Relaxed structures: Zn0.75Cd0.25Se/Zn0.75Cd0.25Se0.875Te0.125 on InP(001)

Each layer is strained to the substrate's lattice, and an alloy is one quasirandom cell.

A superlattice of the two layers (Cd10Se44Te4Zn38), relaxed in r2SCAN:
96
Lattice="8.3226 0 0 0 8.3226 0 0 0 33.9765" pbc="T T T"
Zn 0.027 0.012 0.643
Zn 0.016 4.148 0.646
Zn 4.138 0.089 0.778
Cd 4.175 4.064 0.758
Se 2.035 0.034 2.087
Se 6.292 0.027 2.053
Se 1.943 4.139 2.153
Se 6.404 4.145 2.154
Zn 2.028 6.263 3.409
Zn 6.324 6.27 3.428
Zn 1.996 2.069 3.495
Zn 6.333 2.059 3.479
Se 4.162 6.242 4.628
Se 4.165 2.087 4.686
Se 0.031 6.254 4.871
Se 0.002 2.076 4.957
Zn 0.026 4.197 6.285
Cd 4.128 4.188 6.272
Zn 0.025 8.294 6.269
Cd 4.126 8.303 6.26
Se 6.346 4.283 7.703
Se 6.352 8.216 7.668
Se 1.96 0 7.775
Se 1.971 4.165 7.811
Cd 6.295 2.073 9.135
Zn 2.024 6.265 9.149
Zn 6.312 6.27 9.142
Zn 2.002 2.06 9.151
Se 4.17 6.35 10.404
Se 4.047 1.976 10.505
Se 0.001 6.25 10.588
Se 0.094 2.076 10.688
Cd 4.149 4.194 11.929
Zn 4.143 8.295 11.919
Zn 0.021 4.189 11.968
Zn 0.01 8.297 11.994
Se 2.098 8.296 13.322
Se 6.219 8.311 13.316
Se 1.978 4.182 13.417
Se 6.348 4.167 13.388
Zn 2.063 2.051 14.669
Zn 6.26 2.065 14.691
Zn 2.054 6.269 14.722
Zn 6.267 6.251 14.72
Se 0.016 2.036 16.049
Se 4.144 2.152 15.998
Se 4.147 6.159 16.017
Se 0.009 6.283 16.099
Zn 0.085 4.137 17.359
Zn 4.065 4.151 17.438
Zn 0.006 0.024 17.48
Cd 4.144 8.319 17.543
Se 2.031 4.144 18.871
Te 6.277 4.15 18.857
Se 1.928 0.014 18.986
Se 6.38 0.01 18.96
Zn 1.996 2.101 20.325
Zn 1.918 6.217 20.268
Zn 6.395 6.308 20.335
Zn 6.291 2.014 20.367
Se 4.144 2.061 21.57
Te 4.141 6.258 21.64
Se 8.301 2.077 21.805
Se 0.007 6.244 21.854
Zn 8.3 0.029 23.224
Zn 8.294 4.133 23.196
Cd 4.187 0.111 23.333
Cd 4.202 4.048 23.291
Se 1.944 4.041 24.648
Se 1.943 0.131 24.688
Se 6.378 0.01 24.803
Se 6.389 4.15 24.763
Zn 1.998 2.1 26.129
Cd 2.027 6.238 26.092
Zn 6.321 6.217 26.144
Zn 6.319 2.104 26.153
Se 4.143 2.168 27.394
Se 4.259 6.149 27.49
Se 0.013 2.074 27.581
Se 8.243 6.249 27.674
Zn 0.066 4.128 28.949
Zn 4.087 4.133 28.89
Cd 4.176 0.024 28.966
Zn 8.308 0.032 28.979
Se 1.962 0.005 30.418
Se 2.081 4.129 30.365
Te 6.231 4.123 30.41
Se 6.364 0.031 30.458
Zn 1.967 6.222 31.723
Zn 2.051 2.062 31.801
Zn 6.37 6.324 31.821
Zn 6.273 1.993 31.924
Se 4.134 1.955 33.166
Te 4.143 6.343 33.179
Se 0.032 2.08 33.254
Se 0.033 6.238 33.262
